Relaxed surfaces of NiPt2Sc3 (P-3m1)

Miller indices refer to the conventional cell with roughly a = 4.6 Å, c = 5.6 Å. A slab's termination, or an adsorbate's site, needn't be the most stable one. Unless it was free, the lattice is the bulk crystal's, which may come from another functional.

A (10-12) slab (5 Ni, 10 Pt and 15 Sc atoms), relaxed in r2SCAN:
30
Lattice="4.5816 0 0 0 9.7345 0 0 0 24.1944" pbc="T T F"
Sc 0 1.642 7.473
Sc 0 4.868 7.491
Sc 0 8.121 7.468
Pt 2.291 3.267 7.729
Pt 2.291 9.704 7.696
Ni 2.291 6.548 7.84
Ni 0 3.272 9.721
Pt 0 6.471 9.707
Pt 0 0.059 9.846
Sc 2.291 1.651 9.823
Sc 2.291 4.874 9.797
Sc 2.291 8.138 9.832
Ni 2.291 0.031 12.097
Sc 0 1.644 12.081
Pt 2.291 3.244 12.058
Sc 0 4.898 12.097
Pt 2.291 6.553 12.137
Sc 0 8.153 12.114
Pt 0 0.003 14.349
Sc 2.291 1.658 14.362
Sc 2.291 4.922 14.397
Sc 2.291 8.146 14.371
Pt 0 3.326 14.487
Ni 0 6.524 14.473
Ni 2.291 3.248 16.354
Pt 2.291 0.092 16.498
Pt 2.291 6.529 16.466
Sc 0 1.675 16.726
Sc 0 4.929 16.704
Sc 0 8.155 16.721

A (11-20) slab (5 Ni, 10 Pt and 15 Sc atoms), relaxed in r2SCAN:
30
Lattice="5.638 0 0 0 7.9356 0 0 0 24.0632" pbc="T T F"
Sc 2.819 0 7.439
Sc 0.924 2.639 7.422
Sc 4.714 5.296 7.422
Pt 3.802 2.636 7.642
Pt 1.836 5.3 7.642
Ni 0 0 7.803
Ni 0 3.968 9.596
Pt 1.789 1.315 9.733
Sc 2.819 3.968 9.73
Pt 3.849 6.62 9.733
Sc 4.701 1.337 9.767
Sc 0.937 6.599 9.767
Ni 0 0 12.032
Sc 2.819 0 12.032
Sc 0.907 2.653 12.032
Pt 3.789 2.657 12.032
Pt 1.849 5.279 12.032
Sc 4.731 5.283 12.032
Pt 1.789 1.315 14.331
Sc 4.701 1.337 14.296
Sc 2.819 3.968 14.333
Sc 0.937 6.599 14.296
Pt 3.849 6.62 14.331
Ni 0 3.968 14.467
Ni 0 0 16.26
Pt 3.802 2.636 16.421
Pt 1.836 5.3 16.421
Sc 2.819 0 16.624
Sc 0.924 2.639 16.642
Sc 4.714 5.296 16.642

A (10-11) slab (10 Ni, 20 Pt and 30 Sc atoms), relaxed in r2SCAN:
60
Lattice="7.2649 0 0 -2.8894 8.6957 0 0 0 31.124" pbc="T T F"
Sc 5.149 1.699 8.073
Sc 3.698 6.065 8.077
Ni 4.21 8.635 8.072
Pt 3.027 3.428 8.722
Pt 1.612 7.767 8.736
Sc 2.19 0.725 8.925
Sc 0.741 5.076 8.966
Pt -0.034 2.39 9.646
Pt -1.459 6.763 9.635
Sc 5.116 4.12 10.16
Sc 3.648 8.442 10.302
Ni 4.372 1.481 10.619
Ni 2.85 5.74 10.593
Sc 2.217 3.141 11.213
Sc 0.768 7.498 11.23
Pt 1.575 0.515 11.786
Pt 0.105 4.861 11.753
Sc -0.687 2.188 12.317
Sc -2.126 6.527 12.322
Pt 4.339 3.86 12.81
Pt 2.862 8.182 12.924
Sc 3.643 1.215 13.386
Sc 2.189 5.545 13.374
Ni 1.484 2.884 13.924
Ni 0.023 7.272 13.958
Sc 0.775 0.257 14.486
Sc -0.668 4.604 14.476
Pt 5.895 1.963 15.052
Pt 4.457 6.304 15.062
Sc 3.68 3.64 15.537
Sc 2.223 7.978 15.587
Pt 2.897 0.959 16.072
Pt 1.446 5.313 16.062
Sc 0.753 2.664 16.638
Sc -0.694 7.013 16.648
Ni 0.044 0.038 17.2
Ni -1.385 4.345 17.166
Sc 5.149 1.707 17.738
Sc 3.714 6.072 17.75
Pt 3.041 3.435 18.2
Pt 1.564 7.757 18.314
Sc 2.215 0.733 18.807
Sc 0.764 5.091 18.802
Pt -0.048 2.407 19.338
Pt -1.467 6.757 19.371
Sc 5.135 4.119 19.894
Sc 3.686 8.476 19.911
Ni 4.421 1.44 20.505
Ni 3.053 5.877 20.531
Sc 2.255 3.175 20.822
Sc 0.787 7.497 20.964
Pt 1.562 0.531 21.478
Pt 0.097 4.854 21.489
Sc -0.662 2.196 22.199
Sc -2.103 6.542 22.158
Pt 4.291 3.85 22.388
Pt 2.876 8.19 22.402
Sc 2.205 5.553 23.047
Sc 3.643 1.222 23.051
Ni 1.693 2.983 23.052

A (10-10) slab (4 Ni, 8 Pt and 12 Sc atoms), relaxed in r2SCAN with the first 8 atoms held:
24
Lattice="4.5816 0 0 0 5.638 0 0 0 29.4485" pbc="T T F"
Sc 2.291 0.918 12.74
Pt 2.291 3.821 12.74
Ni 0 0 14.063
Sc 0 2.819 14.063
Pt 2.291 1.817 15.386
Sc 2.291 4.72 15.386
Sc 0 0.918 16.708
Pt 0 3.821 16.708
Sc 2.291 4.571 7.5
Pt 2.291 1.712 7.696
Sc 0 0.961 8.716
Pt 0 3.89 8.864
Ni 2.291 5.424 9.994
Sc 2.291 2.762 10.097
Pt 0 1.819 11.439
Sc 0 4.728 11.407
Ni 2.291 0.09 18.075
Sc 2.291 2.825 18.057
Sc 0 4.755 19.314
Pt 0 1.879 19.374
Pt 2.291 3.745 20.639
Sc 2.291 0.891 20.772
Ni 0 0.073 21.586
Sc 0 2.949 21.933

A (10-13) slab (14 Ni, 28 Pt and 42 Sc atoms), relaxed in r2SCAN:
84
Lattice="9.1632 0 0 2.2908 13.1711 0 0 0 26.7892" pbc="T T F"
Sc 9.159 1.243 7.653
Pt 2.086 2.91 8.024
Pt 7.064 2.913 8.014
Sc 9.16 4.5 8.049
Sc 4.575 4.172 8.079
Sc 4.583 7.535 8.51
Sc 9.149 7.619 8.548
Ni 2.307 5.955 8.639
Ni 6.841 5.957 8.633
Pt 2.296 9.085 9.013
Pt 6.856 9.104 9.021
Sc 4.532 10.79 9.058
Sc 9.207 10.808 9.062
Pt 2.288 12.49 9.498
Pt 6.866 12.234 9.647
Sc 2.447 0.826 9.663
Sc 6.705 0.833 9.66
Ni 9.161 2.279 10.057
Ni 4.571 2.608 10.299
Sc 6.908 4.004 10.34
Sc 2.247 4.002 10.351
Pt 4.574 5.567 10.434
Pt 9.162 5.657 10.515
Sc 2.303 7.199 10.88
Sc 6.853 7.201 10.871
Pt 4.572 8.816 11.145
Pt 9.168 8.838 11.163
Sc 2.292 10.405 11.375
Sc 6.869 10.359 11.426
Ni 9.224 11.923 11.548
Ni 4.522 11.953 11.568
Sc 9.162 0.417 11.914
Sc 4.578 0.388 11.96
Pt 2.301 1.961 12.229
Pt 6.858 1.974 12.213
Sc 9.166 3.626 12.582
Sc 4.578 3.658 12.614
Pt 2.275 5.258 12.936
Pt 6.889 5.267 12.913
Sc 4.575 6.827 13.141
Sc 9.169 6.845 13.158
Ni 2.291 8.413 13.395
Ni 6.872 8.413 13.395
Sc 4.576 9.98 13.632
Sc 9.169 9.999 13.648
Pt 2.307 11.568 13.853
Pt 6.856 11.558 13.877
Sc 2.288 0.028 14.208
Sc 9.167 13.167 14.175
Pt 4.596 1.681 14.576
Pt 9.153 1.693 14.56
Sc 6.876 3.266 14.829
Sc 2.292 3.238 14.875
Ni 4.521 4.903 15.242
Ni 9.223 4.872 15.221
Sc 2.289 6.42 15.414
Sc 6.876 6.467 15.363
Pt 4.577 7.988 15.626
Pt 9.173 8.009 15.644
Sc 2.279 9.627 15.909
Sc 6.892 9.625 15.918
Pt 4.583 11.169 16.274
Pt 9.171 11.258 16.355
Sc 2.334 12.823 16.438
Sc 6.837 12.821 16.45
Ni 6.883 1.047 16.491
Ni 2.293 1.376 16.732
Sc 4.749 2.821 17.129
Sc 9.007 2.828 17.126
Pt 6.879 4.592 17.142
Pt 2.293 4.335 17.291
Sc 4.537 6.018 17.727
Sc 9.213 6.036 17.731
Pt 2.286 7.74 17.776
Pt 6.889 7.722 17.769
Sc 4.596 9.206 18.241
Ni 2.275 10.87 18.15
Ni 6.904 10.869 18.156
Sc 9.162 9.29 18.28
Sc 4.585 12.326 18.74
Sc 9.17 12.653 18.71
Pt 0.205 0.744 18.765
Pt 4.39 0.741 18.776
Sc 2.295 2.411 19.136

A (01-14) slab (8 Ni, 16 Pt and 24 Sc atoms), relaxed in r2SCAN:
48
Lattice="4.5816 0 0 0 16.8428 0 0 0 24.3154" pbc="T T F"
Sc 0 1.046 7.567
Sc 0 6.704 7.587
Sc 0 12.276 7.61
Pt 0 3.88 7.725
Pt 0 15.065 7.754
Ni 0 9.411 7.985
Sc 2.291 4.65 8.756
Sc 2.291 10.256 8.765
Sc 2.291 15.843 8.759
Pt 2.291 1.749 8.913
Pt 2.291 7.467 8.894
Ni 2.291 12.942 9.019
Ni 0 0.176 10.118
Pt 0 11.337 10.111
Sc 0 2.862 10.175
Pt 0 5.708 10.22
Sc 0 14.087 10.165
Sc 0 8.471 10.265
Sc 2.291 0.924 11.425
Ni 2.291 3.806 11.383
Pt 2.291 14.994 11.395
Sc 2.291 6.543 11.517
Sc 2.291 12.152 11.506
Pt 2.291 9.387 11.558
Pt 0 1.829 12.758
Sc 0 4.674 12.798
Sc 0 15.907 12.809
Ni 0 7.41 12.933
Sc 0 10.293 12.891
Pt 0 13.065 12.92
Sc 2.291 2.745 14.051
Pt 2.291 5.509 14.096
Sc 2.291 8.355 14.14
Ni 2.291 11.041 14.197
Sc 2.291 13.972 14.15
Pt 2.291 16.723 14.204
Ni 0 15.117 15.297
Pt 0 3.749 15.421
Pt 0 9.467 15.402
Sc 0 0.961 15.551
Sc 0 6.566 15.559
Sc 0 12.216 15.557
Ni 2.291 1.806 16.33
Pt 2.291 7.337 16.59
Pt 2.291 12.994 16.561
Sc 2.291 4.512 16.729
Sc 2.291 10.171 16.748
Sc 2.291 15.783 16.705

A (21-32) slab (8 Ni, 16 Pt and 24 Sc atoms), relaxed in r2SCAN:
48
Lattice="7.2649 0 0 -1.4861 10.6557 0 0 0 24.2268" pbc="T T F"
Sc 4.942 1.153 7.56
Sc 2.094 4.607 7.564
Sc -0.857 8.21 7.554
Pt -0.103 2.916 7.706
Pt 1.326 9.981 7.743
Ni 4.245 6.459 7.91
Sc 0.761 0.642 8.69
Sc 2.189 7.695 8.726
Sc 5.074 4.19 8.754
Pt -0.003 6.001 8.892
Pt 4.424 9.495 8.851
Ni 2.981 2.462 8.973
Sc 0.637 3.535 10.149
Pt 2.858 5.247 10.11
Ni -0.17 8.795 10.068
Pt 5.633 1.739 10.153
Sc 5.037 7.07 10.183
Sc 2.073 10.619 10.157
Pt 1.456 1.158 11.378
Ni 5.738 4.714 11.396
Pt 2.783 8.277 11.437
Sc 5.049 10.076 11.416
Sc 3.614 2.971 11.456
Sc 0.671 6.53 11.451
Ni 4.375 0.637 12.831
Sc 6.499 2.38 12.771
Pt 1.392 4.192 12.848
Sc 3.578 5.93 12.811
Pt 5.844 7.729 12.789
Sc 0.691 9.476 12.776
Sc 3.589 8.936 14.044
Pt -0.01 0.104 14.117
Sc 2.211 1.815 14.078
Pt 4.48 3.611 14.074
Sc -0.711 5.387 14.07
Ni 1.532 7.211 14.159
Ni -0.133 2.889 15.254
Pt 1.365 10.005 15.335
Pt 4.203 6.511 15.375
Sc 5.039 1.16 15.473
Sc 2.087 4.708 15.537
Sc -0.827 8.311 15.501
Ni 4.382 9.547 16.317
Pt 2.951 2.434 16.521
Pt 0.036 6.025 16.484
Sc 0.754 0.743 16.663
Sc 5.171 4.197 16.666
Sc 2.219 7.796 16.673
